Relaxed crystal structures

Ba2FeTaO6 (Fm-3m), relaxed in r2SCAN:
{"group": "Fm-3m", "cell": {"a": 8.116}, "sites": [["Ba", "8c", 0.25, 0.25, 0.25], ["Fe", "4a", 0, 0, 0], ["Ta", "4b", 0.5, 0.5, 0.5], ["O", "24e", 0.2537, 0, 0]]}

Sr2CrTaO6 (Fm-3m), relaxed in r2SCAN:
{"group": "Fm-3m", "cell": {"a": 7.885}, "sites": [["Sr", "8c", 0.25, 0.25, 0.25], ["Cr", "4a", 0, 0, 0], ["Ta", "4b", 0.5, 0.5, 0.5], ["O", "24e", 0.2496, 0, 0]]}

K2RuTaO6 (Fm-3m), relaxed in r2SCAN:
{"group": "Fm-3m", "cell": {"a": 7.871}, "sites": [["K", "8c", 0.25, 0.25, 0.25], ["Ru", "4a", 0, 0, 0], ["Ta", "4b", 0.5, 0.5, 0.5], ["O", "24e", 0.2478, 0, 0]]}

Ba2TaMoO6 (Fm-3m), relaxed in r2SCAN:
{"group": "Fm-3m", "cell": {"a": 8.201}, "sites": [["Ba", "8c", 0.25, 0.25, 0.25], ["Mo", "4a", 0, 0, 0], ["Ta", "4b", 0.5, 0.5, 0.5], ["O", "24e", 0.2564, 0, 0]]}

Ba2CuTaO6 (Fm-3m), relaxed in r2SCAN:
{"group": "Fm-3m", "cell": {"a": 8.064}, "sites": [["Ba", "8c", 0.25, 0.25, 0.25], ["Cu", "4a", 0, 0, 0], ["Ta", "4b", 0.5, 0.5, 0.5], ["O", "24e", 0.253, 0, 0]]}

K2OsTaO6 (Fm-3m), relaxed in r2SCAN:
{"group": "Fm-3m", "cell": {"a": 7.886}, "sites": [["K", "8c", 0.25, 0.25, 0.25], ["Os", "4a", 0, 0, 0], ["Ta", "4b", 0.5, 0.5, 0.5], ["O", "24e", 0.248, 0, 0]]}

Sr2TaMoO6 (Fm-3m), relaxed in r2SCAN:
{"group": "Fm-3m", "cell": {"a": 8.068}, "sites": [["Sr", "8c", 0.25, 0.25, 0.25], ["Mo", "4a", 0, 0, 0], ["Ta", "4b", 0.5, 0.5, 0.5], ["O", "24e", 0.255, 0, 0]]}

Ba2TaMoO6 (Fm-3m), relaxed in HSE06:
{"group": "Fm-3m", "cell": {"a": 8.189}, "sites": [["Ba", "8c", 0.25, 0.25, 0.25], ["Mo", "4a", 0, 0, 0], ["Ta", "4b", 0.5, 0.5, 0.5], ["O", "24e", 0.257, 0, 0]]}

Ba2TaMoO6 (P63/mmc), relaxed in r2SCAN:
{"group": "P6_3/mmc", "cell": {"a": 5.83, "c": 19.029}, "sites": [["Ba", "2a", 0, 0, 0], ["Ba", "4f", "1/3", "2/3", 0.1394], ["Ba", "2d", "1/3", "2/3", 0.75], ["Mo", "4e", 0, 0, 0.1837], ["Ta", "4f", "1/3", "2/3", 0.5622], ["O", "6g", 0.5, 0, 0], ["O", "12k", 0.8275, 0.655, 0.1195], ["O", "6h", 0.1619, 0.3238, 0.25]]}

Ba2TaMoO6 (P-3m1), relaxed in r2SCAN:
{"group": "P-3m1", "cell": {"a": 5.863, "c": 14.406}, "sites": [["Ba", "2c", 0, 0, 0.2486], ["Ba", "2d", "1/3", "2/3", 0.0982], ["Ba", "2d", "1/3", "2/3", 0.4025], ["Ta", "1a", 0, 0, 0], ["Mo", "1b", 0, 0, 0.5], ["Mo", "2d", "1/3", "2/3", 0.8442], ["Ta", "2d", "1/3", "2/3", 0.6539], ["O", "6i", 0.5123, 0.4877, 0.2548], ["O", "6i", 0.839, 0.161, 0.0791], ["O", "6i", 0.8303, 0.1697, 0.4183]]}
